Relaxed structures from a DFT study of Fe on Al's site at the threading screw (c-type) dislocation in AlN (P63mc)

They can include metastable forms and reference structures, such as a clean host or a free molecule. Learned potentials proposed many of the starting structures, and made any amorphous part.

The defect in the dipole's cell (Al335FeN336, net moment 3 μB), relaxed in r2SCAN:
672
Lattice="17.0646 -18.8737 2.4891 20.2065 18.8737 -2.4891 0 0 9.9566" pbc="T T T"
N 26.643 11.683 -1.414
N 17.378 11.67 -1.332
N 15.846 14.323 -1.32
N 20.458 11.692 -1.204
N 23.551 11.693 -1.233
N 18.909 14.404 -1.096
Al 14.23 9.886 -1.028
N 22.005 14.403 -1.045
Al 26.67 9.881 -0.87
Al 15.801 7.22 -0.827
Al 17.352 9.881 -0.767
Al 15.797 12.535 -0.828
N 20.45 17.108 -0.786
Al 25.116 7.188 -0.745
Al 20.453 9.886 -0.653
Al 23.56 9.887 -0.689
Al 25.117 12.579 -0.672
Al 17.349 4.502 -0.559
Al 18.901 7.188 -0.649
Al 22.009 7.188 -0.621
Al 18.898 12.583 -0.621
Al 22.006 12.584 -0.571
Al 20.456 4.495 -0.469
Al 23.574 4.49 -0.522
Al 17.337 15.268 -0.506
Al 20.45 15.276 -0.383
Al 18.907 1.807 -0.235
Al 22.022 1.803 -0.227
N 34.385 1.817 -0.233
N 4.912 4.509 -0.107
N 31.233 1.858 0.035
Al 1.801 0.885 0.096
Al 4.896 0.884 0.093
N 7.978 4.616 0.095
Al 14.122 -0.923 0.198
Al 35.965 0.882 0.151
N 9.333 2.075 0.172
N 32.834 4.519 0.227
Al 26.609 -0.925 0.253
Al 7.938 0.929 0.251
Al 32.794 0.917 0.289
N 9.597 7.207 0.397
Al 15.772 -3.579 0.493
Al 25.086 -3.593 0.511
Al 6.452 3.598 0.481
N 11.155 9.89 0.535
N 11.067 -4.5 0.603
N 11.158 4.503 0.585
N 29.801 -4.508 0.65
Al 11.063 1.501 0.672
N 29.719 4.497 0.699
Al 12.668 -3.527 0.825
Al 29.736 -1.458 0.783
Al 7.978 6.351 0.804
N 12.709 7.203 0.755
Al 26.609 -6.331 0.878
Al 28.098 -3.744 0.904
Al 31.321 3.524 0.923
Al 9.447 3.773 0.88
N 28.189 7.19 0.885
N 14.258 9.898 0.873
N 12.874 1.961 1.037
N 26.633 9.877 1.029
N 7.977 -4.485 1.059
N 31.515 -1.964 1.116
N 26.625 4.48 1.127
N 14.282 4.553 1.093
N 15.818 7.21 1.074
N 17.361 9.9 1.132
N 15.803 12.602 1.067
Al 11.132 -6.283 1.182
N 9.561 -1.736 1.224
Al 11.117 6.304 1.163
N 25.085 7.185 1.152
N 20.45 9.895 1.247
N 23.541 9.895 1.212
N 25.089 12.596 1.23
Al 9.573 -8.989 1.324
Al 29.74 -6.299 1.258
N 4.899 -4.475 1.35
N 28.212 1.72 1.268
N 17.347 4.472 1.341
Al 29.781 6.28 1.29
N 18.902 7.182 1.251
N 21.996 7.183 1.28
Al 12.672 8.997 1.312
N 18.902 12.609 1.278
N 21.996 12.603 1.329
N 20.445 4.472 1.433
N 23.545 4.474 1.381
N 17.339 15.314 1.384
Al 9.564 -3.617 1.514
N 6.427 -1.774 1.531
Al 28.222 8.98 1.471
Al 14.219 11.687 1.467
N 20.442 15.304 1.515
Al 8.016 -6.299 1.555
Al 31.33 -3.687 1.627
N 15.772 1.747 1.576
N 25.073 1.771 1.566
Al 28.213 3.602 1.576
Al 12.704 3.681 1.556
Al 14.236 6.343 1.571
Al 26.664 6.293 1.64
Al 15.786 9.005 1.618
N 3.347 -1.769 1.674
N 34.408 -1.75 1.652
N 18.883 1.767 1.666
N 21.989 1.768 1.674
Al 25.105 8.981 1.72
Al 17.335 11.69 1.747
Al 26.651 11.651 1.668
Al 15.751 14.392 1.736
Al 17.335 6.295 1.81
Al 18.893 8.988 1.798
Al 22 8.988 1.835
Al 23.552 11.683 1.845
Al 6.466 -3.609 1.919
Al 15.774 3.606 1.911
Al 20.445 6.291 1.911
Al 23.554 6.291 1.861
Al 20.443 11.687 1.872
N 17.306 -0.931 1.988
N 20.43 -0.925 1.977
N 23.538 -0.932 2.007
N 1.793 0.926 1.997
N 4.897 0.931 1.999
N 35.945 0.93 2.047
Al 25.11 3.605 1.961
Al 18.874 14.387 1.981
Al 21.995 14.38 2.032
Al 3.355 -3.6 2.08
N 14.098 -0.977 2.118
N 26.595 -0.953 2.125
N 7.943 0.943 2.116
Al 18.886 3.599 2.072
Al 21.997 3.598 2.086
Al 7.879 -0.884 2.226
Al 10.668 -0.714 2.205
Al 14.139 0.946 2.185
N 32.749 0.965 2.211
N 18.866 -14.374 2.336
N 18.875 -3.611 2.256
N 21.99 -3.613 2.271
Al 32.777 -0.951 2.276
Al 4.89 -0.91 2.34
Al 29.307 0.718 2.282
Al 17.319 0.909 2.333
Al 26.533 0.881 2.255
Al 20.425 17.07 2.284
N 15.745 -14.37 2.434
N 20.431 -6.294 2.436
N 15.755 -3.618 2.389
N 25.102 -3.623 2.415
Al 1.795 -0.909 2.384
Al 35.953 -0.91 2.393
Al 20.434 0.909 2.364
Al 23.53 0.908 2.352
N 10.973 1.003 2.435
N 6.47 3.623 2.387
N 17.314 -11.686 2.518
N 20.425 -11.678 2.485
N 18.874 -8.988 2.52
N 21.981 -8.977 2.55
N 17.32 -6.298 2.491
N 23.546 -6.302 2.529
N 29.619 -1.002 2.542
N 23.522 -11.645 2.602
N 15.766 -8.999 2.635
N 14.2 -11.672 2.7
N 25.1 -8.993 2.728
N 14.209 -6.337 2.693
N 12.638 -3.68 2.73
Al 15.745 -1.768 2.726
Al 18.874 -1.781 2.661
Al 21.983 -1.783 2.675
Al 3.348 1.783 2.679
N 9.551 3.699 2.74
N 8.024 6.329 2.704
N 26.648 -6.325 2.777
N 28.181 -3.702 2.762
Al 25.07 -1.787 2.791
Al 6.431 1.787 2.776
Al 34.384 1.766 2.801
N 31.284 3.665 2.833
Al 17.316 -15.293 2.883
Al 20.419 -15.294 2.858
N 12.642 -8.99 2.891
Al 20.432 -4.477 2.909
Al 18.875 -12.595 3.036
N 11.077 -11.676 3.005
Al 17.331 -4.478 2.965
Al 23.534 -4.483 2.992
Al 9.49 1.854 3.046
Al 4.905 4.487 2.968
Al 14.212 -15.292 3.056
Al 15.773 -12.594 3.142
Al 21.969 -12.585 3.079
Al 17.334 -9.897 3.147
Al 20.427 -9.885 3.107
Al 18.883 -7.183 3.069
Al 21.978 -7.175 3.094
N 11.084 -6.3 3.083
Al 28.107 -1.865 3.081
N 11.159 6.28 3.064
Al 23.515 -9.868 3.219
N 9.533 -8.988 3.222
Al 15.792 -7.203 3.195
N 29.777 -6.283 3.158
Al 14.244 -4.536 3.177
Al 7.975 4.526 3.226
N 29.735 6.299 3.191
N 12.71 8.974 3.212
Al 14.23 -9.888 3.33
Al 25.072 -7.195 3.271
Al 26.608 -4.519 3.268
Al 12.726 -1.957 3.316
Al 32.888 4.53 3.269
Al 12.672 -12.582 3.389
N 9.422 -3.723 3.383
Al 31.361 1.943 3.421
N 28.191 8.99 3.371
N 14.264 11.674 3.365
Al 26.633 -9.876 3.468
Al 12.679 -7.2 3.48
N 7.955 -6.329 3.455
N 31.285 -3.527 3.519
N 12.671 3.526 3.453
N 28.073 3.715 3.453
N 14.251 6.274 3.466
N 26.61 6.329 3.542
Al 9.565 7.196 3.468
N 15.809 8.978 3.516
Al 11.122 -9.894 3.629
Al 28.184 -7.188 3.573
N 25.081 8.995 3.62
Al 11.124 9.891 3.616
N 17.366 11.681 3.643
N 26.634 11.671 3.57
N 15.829 14.381 3.621
Al 11.1 -4.511 3.668
Al 29.694 -4.5 3.748
Al 11.074 4.499 3.683
N 17.35 6.269 3.709
N 18.906 8.976 3.698
N 21.996 8.985 3.736
N 23.546 11.7 3.745
Al 9.566 -7.207 3.841
N 6.424 -3.576 3.829
N 10.961 -1.372 3.8
N 15.788 3.563 3.802
Al 29.744 4.509 3.76
N 20.446 6.273 3.81
N 23.535 6.278 3.763
Al 12.663 7.192 3.845
N 20.453 11.694 3.774
N 29.599 1.353 3.887
N 25.073 3.575 3.871
N 18.902 14.404 3.884
N 22.004 14.406 3.933
N 3.334 -3.572 3.98
N 18.888 3.572 3.97
N 21.984 3.572 3.986
Al 28.216 7.203 3.955
Al 14.226 9.884 3.952
N 7.899 -0.867 4.073
N 14.13 0.867 4.099
N 26.552 0.867 4.111
Al 14.2 4.488 4.147
Al 26.661 9.877 4.112
Al 15.788 12.572 4.127
Al 7.965 -4.593 4.175
Al 9.284 -2.053 4.207
N 4.873 -0.877 4.24
N 32.722 -0.875 4.189
N 17.313 0.876 4.226
Al 26.611 4.588 4.237
Al 15.777 7.191 4.15
Al 25.091 7.216 4.235
Al 17.339 9.882 4.206
N 20.457 17.108 4.185
Al 31.017 -1.76 4.306
N 1.78 -0.879 4.283
N 35.926 -0.876 4.285
N 20.429 0.879 4.263
N 23.519 0.875 4.251
Al 12.467 1.768 4.256
Al 27.935 2.052 4.279
Al 18.886 7.187 4.327
Al 20.445 9.888 4.324
Al 23.551 9.896 4.29
Al 25.115 12.582 4.306
Al 4.896 -4.502 4.428
Al 17.317 4.493 4.416
Al 21.995 7.193 4.358
Al 18.893 12.583 4.355
Al 22.003 12.587 4.407
Al 20.435 4.496 4.509
Al 23.541 4.501 4.459
Al 17.335 15.275 4.465
N 15.809 -1.824 4.622
N 18.898 -1.81 4.56
N 22.011 -1.81 4.576
N 3.372 1.809 4.58
Al 15.712 1.802 4.597
Al 20.451 15.277 4.591
Al 6.426 -1.808 4.667
N 25.144 -1.81 4.691
Al 34.32 -1.798 4.673
N 6.511 1.81 4.677
Al 18.866 1.806 4.736
Al 25.067 1.805 4.693
N 34.425 1.822 4.699
N 17.309 -15.261 4.783
N 20.424 -15.261 4.759
N 20.448 -4.497 4.81
Al 3.337 -1.807 4.757
Al 21.98 1.806 4.757
N 18.876 -12.577 4.936
N 17.336 -4.506 4.865
N 23.572 -4.5 4.894
N 28.295 -1.885 4.914
N 9.692 1.858 4.903
N 4.935 4.5 4.871
N 14.191 -15.258 4.952
N 15.759 -12.575 5.042
N 21.986 -12.568 4.981
N 17.329 -9.896 5.047
N 20.437 -9.882 5.008
N 18.887 -7.193 4.97
N 22 -7.185 4.995
N 23.545 -9.872 5.119
N 15.79 -7.226 5.094
N 14.269 -4.613 5.073
N 12.914 -2.073 5.148
Al 17.353 -0.883 5.061
Al 20.45 -0.885 5.054
Al 23.564 -0.884 5.092
Al 1.812 0.885 5.074
Al 4.929 0.882 5.082
Al 35.981 0.884 5.117
N 8.055 4.517 5.116
Al 17.306 -17.091 5.189
N 14.21 -9.878 5.229
N 25.115 -7.2 5.169
N 26.693 -4.519 5.163
Al 14.31 -0.927 5.224
Al 26.753 -0.929 5.205
Al 8.123 0.924 5.181
N 32.893 4.601 5.166
N 12.649 -12.543 5.282
Al 18.895 -3.578 5.336
Al 22 -3.578 5.349
Al 32.935 0.918 5.319
N 31.511 2.042 5.273
Al 18.871 -14.394 5.414
N 26.669 -9.887 5.367
N 12.65 -7.204 5.383
N 9.611 7.197 5.366
Al 15.768 -14.396 5.512
N 11.091 -9.887 5.53
N 28.236 -7.203 5.472
Al 20.439 -6.275 5.515
Al 15.796 -3.595 5.455
Al 25.11 -3.578 5.503
Al 6.475 3.581 5.475
N 11.159 9.887 5.516
Al 17.331 -11.696 5.596
Al 20.426 -11.686 5.563
Al 18.885 -8.985 5.597
Al 21.979 -8.973 5.631
Al 17.343 -6.286 5.566
Al 23.543 -6.276 5.61
N 11.089 -4.5 5.568
N 29.806 -4.511 5.643
N 11.178 4.501 5.576
Al 23.514 -11.667 5.69
Al 15.797 -9.002 5.715
N 9.537 -7.199 5.742
Al 11.184 -1.498 5.651
N 29.724 4.511 5.66
N 12.706 7.191 5.741
Al 14.233 -11.676 5.773
Al 25.084 -8.983 5.808
Al 14.27 -6.347 5.786
Al 28.213 -3.524 5.85
Al 29.798 1.411 5.756
Al 9.578 3.53 5.802
Al 8.018 6.296 5.776
Al 26.645 -6.288 5.852
Al 12.801 -3.77 5.859
N 28.185 7.209 5.857
N 14.261 9.883 5.851
Al 12.679 -8.994 5.968
N 9.373 -1.958 6.019
Al 31.421 3.755 5.955
N 14.269 4.485 6.03
N 15.811 7.187 6.046
N 26.643 9.901 6.012
N 15.841 12.55 6.029
Al 11.123 -11.68 6.089
Al 11.13 -6.3 6.147
N 7.964 -4.549 6.079
N 28.03 1.946 6.103
N 26.612 4.546 6.142
N 25.08 7.209 6.136
N 17.368 9.877 6.105
Al 29.736 -6.285 6.247
N 12.685 1.737 6.196
Al 11.114 6.285 6.153
N 18.904 7.177 6.228
N 20.454 9.892 6.226
N 23.544 9.904 6.191
N 25.103 12.608 6.206
Al 9.574 -8.991 6.299
N 4.897 -4.469 6.328
N 31.313 -1.765 6.257
N 17.347 4.475 6.319
Al 29.776 6.305 6.258
N 21.997 7.184 6.259
Al 12.674 8.987 6.29
N 18.915 12.596 6.257
N 22.006 12.604 6.307
N 20.449 4.471 6.411
N 23.545 4.473 6.359
Al 28.227 8.997 6.45
Al 14.236 11.671 6.435
N 17.38 15.301 6.376
Al 9.543 -3.678 6.539
Al 31.306 -3.624 6.549
N 15.82 1.775 6.501
Al 12.682 3.619 6.486
Al 14.231 6.299 6.525
N 20.469 15.303 6.491
Al 8.01 -6.34 6.557
N 34.424 -1.758 6.577
N 6.474 -1.745 6.563
N 18.9 1.769 6.638
N 25.113 1.75 6.59
Al 28.193 3.681 6.615
Al 26.658 6.337 6.641
Al 15.787 8.987 6.59
Al 26.675 11.687 6.647
N 3.361 -1.765 6.658
N 22.005 1.766 6.659
Al 25.109 9.002 6.703
Al 17.358 11.656 6.724
Al 15.839 14.289 6.732
Al 17.337 6.294 6.788
Al 23.557 6.294 6.84
Al 18.9 8.979 6.776
Al 22.005 8.989 6.813
Al 23.565 11.691 6.823
Al 6.472 -3.603 6.898
Al 15.78 3.609 6.889
Al 25.115 3.604 6.941
Al 20.449 6.289 6.889
Al 20.456 11.682 6.851
N 17.351 -0.93 6.966
N 20.455 -0.925 6.956
N 23.573 -0.932 6.988
N 1.816 0.927 6.974
N 4.939 0.933 6.977
N 35.979 0.935 7.021
Al 18.892 3.6 7.047
Al 18.911 14.372 6.96
Al 22.017 14.379 7.01
N 17.318 -17.062 7.088
Al 3.359 -3.597 7.061
N 26.754 -0.967 7.116
N 14.305 -0.941 7.089
N 8.148 0.978 7.101
Al 22.004 3.597 7.068
N 18.891 -3.612 7.236
N 22.006 -3.613 7.249
Al 8.108 -0.944 7.169
Al 11.576 0.72 7.179
Al 14.366 0.886 7.198
Al 26.728 0.935 7.212
N 32.925 0.957 7.187
N 18.877 -14.376 7.315
Al 4.927 -0.908 7.322
Al 32.953 -0.875 7.293
Fe 30.281 -0.662 7.298
Al 17.357 0.911 7.307
Al 20.452 0.908 7.343
Al 23.566 0.907 7.336
Al 20.482 17.067 7.269
N 15.761 -14.367 7.412
N 20.44 -6.297 7.415
N 15.778 -3.621 7.361
N 25.126 -3.616 7.398
N 11.277 -0.997 7.41
Al 1.81 -0.908 7.36
Al 35.977 -0.907 7.36
N 6.491 3.619 7.371
N 17.323 -11.684 7.496
N 20.436 -11.682 7.464
N 18.881 -8.99 7.498
N 21.992 -8.985 7.53
N 17.33 -6.301 7.467
N 23.557 -6.299 7.51
N 23.547 -11.674 7.586
N 15.775 -8.991 7.615
Al 18.901 -1.782 7.643
N 14.219 -11.647 7.673
N 25.109 -8.995 7.705
N 14.226 -6.324 7.686
N 26.671 -6.319 7.744
N 12.696 -3.696 7.718
Al 15.817 -1.785 7.748
Al 22.008 -1.783 7.652
Al 25.134 -1.769 7.734
N 29.798 1.026 7.663
Al 3.373 1.783 7.653
Al 6.502 1.769 7.711
N 9.608 3.681 7.707
N 8.037 6.338 7.667
Al 20.433 -15.295 7.836
N 28.257 -3.636 7.758
Al 34.454 1.79 7.823
N 31.329 3.693 7.815
Al 17.327 -15.293 7.862
N 12.647 -8.98 7.869
Al 17.345 -4.484 7.94
Al 20.445 -4.479 7.887
Al 4.916 4.48 7.95
Al 14.226 -15.279 8.021
Al 18.883 -12.596 8.014
N 11.088 -11.662 7.991
Al 18.89 -7.185 8.048
N 11.089 -6.275 8.049
Al 23.551 -4.477 7.971
Al 12.757 -1.85 8.022
Al 15.782 -12.587 8.117
Al 21.982 -12.593 8.061
Al 17.339 -9.894 8.126
Al 20.434 -9.889 8.086
Al 21.987 -7.179 8.072
N 29.786 -6.294 8.148
Al 31.397 1.855 8.144
N 11.162 6.3 8.054
Al 23.529 -9.883 8.195
N 9.538 -8.969 8.201
Al 15.803 -7.198 8.182
Al 25.087 -7.192 8.24
Al 14.273 -4.521 8.204
Al 26.65 -4.506 8.203
Al 28.209 -1.859 8.221
Al 8.003 4.538 8.155
N 29.739 6.284 8.159
N 12.712 8.985 8.189
Al 14.24 -9.872 8.31
Al 9.519 1.958 8.295
Al 32.912 4.521 8.293
N 28.195 8.981 8.35
N 14.269 11.671 8.335
Al 12.705 -12.534 8.375
Al 26.637 -9.886 8.444
N 31.443 -3.688 8.433
N 9.575 -3.522 8.437
N 12.824 3.724 8.356
N 14.291 6.329 8.426
Al 12.684 -7.189 8.454
N 7.996 -6.27 8.452
N 28.22 3.535 8.51
N 26.648 6.275 8.536
Al 9.567 7.199 8.451
N 15.821 8.994 8.491
Al 11.125 -9.878 8.61
Al 28.191 -7.19 8.556
Al 11.146 4.512 8.642
N 25.095 8.981 8.601
Al 11.122 9.887 8.593
Al 11.174 -4.494 8.665
Al 29.776 -4.502 8.71
N 17.364 6.277 8.691
N 23.55 6.269 8.739
N 18.915 8.974 8.678
N 22.004 8.981 8.714
Al 9.584 -7.187 8.832
N 6.458 -3.561 8.789
N 11.283 1.375 8.776
N 15.821 3.576 8.799
N 25.107 3.56 8.833
Al 29.812 4.5 8.762
N 20.458 6.271 8.789
Al 12.68 7.206 8.811
N 29.978 -1.226 8.884
N 18.911 3.572 8.947
Al 28.231 7.189 8.944
N 3.358 -3.571 8.96
N 14.345 0.869 9.045
N 22.007 3.57 8.966
Al 8.047 -4.486 9.133
N 8.118 -0.864 9.085
N 33.02 -0.853 9.146
N 26.758 0.86 9.122
Al 14.281 4.594 9.146
Al 9.781 -1.765 9.243
N 4.935 -0.875 9.215
N 17.371 0.877 9.207
N 20.462 0.879 9.242
N 23.579 0.874 9.23
Al 12.961 2.055 9.181
Al 26.691 4.484 9.2
Al 31.639 -2.028 9.265
N 1.822 -0.878 9.259
N 36.014 -0.873 9.26
Al 28.444 1.743 9.251
Al 4.93 -4.491 9.403
N 18.874 -1.808 9.544
Al 6.536 -1.801 9.583
N 15.734 -1.808 9.649
N 21.993 -1.811 9.551
N 25.095 -1.824 9.631
N 3.35 1.812 9.553
N 6.438 1.826 9.607
Al 15.819 1.809 9.637
Al 25.178 1.797 9.618
N 20.435 -15.261 9.736
Al 3.383 -1.805 9.728
Al 34.476 -1.809 9.712
N 17.321 -15.259 9.762
N 17.311 -4.497 9.844
N 20.434 -4.496 9.788
N 14.209 -15.249 9.925
N 18.878 -12.575 9.914
N 18.876 -7.189 9.949
N 23.55 -4.505 9.871
N 12.551 -1.856 9.879
N 15.764 -12.568 10.017
N 21.989 -12.574 9.961
N 17.323 -9.885 10.026
N 20.433 -9.882 9.986
N 21.989 -7.187 9.971
Al 17.318 -0.881 10.05
Al 20.436 -0.885 10.033
N 23.539 -9.878 10.093
N 15.765 -7.196 10.079
N 25.095 -7.22 10.14
N 26.626 -4.594 10.099
N 14.191 -4.514 10.095
N 28.055 -2.036 10.108
Al 23.541 -0.886 10.059
Al 17.329 -17.09 10.169
N 14.207 -9.873 10.21
N 12.661 -12.549 10.274
N 26.666 -9.886 10.346
Al 18.879 -3.577 10.313
Al 21.986 -3.579 10.327
Al 18.88 -14.393 10.392
N 12.636 -7.194 10.352
Al 15.779 -14.386 10.488
Al 20.428 -11.687 10.541
N 11.09 -9.885 10.508
N 28.225 -7.204 10.457
Al 17.332 -6.277 10.548
Al 20.431 -6.274 10.492
Al 17.332 -11.689 10.574
Al 18.881 -8.981 10.576
Al 21.975 -8.975 10.606
Al 23.531 -6.283 10.584
Al 23.518 -11.671 10.659
Al 15.787 -8.985 10.694
N 9.54 -7.192 10.729
Al 14.239 -11.671 10.759
Al 25.074 -8.994 10.784
Al 14.229 -6.293 10.758
Al 12.676 -8.984 10.947
Al 11.125 -11.681 11.063
N 17.304 -17.061 12.07
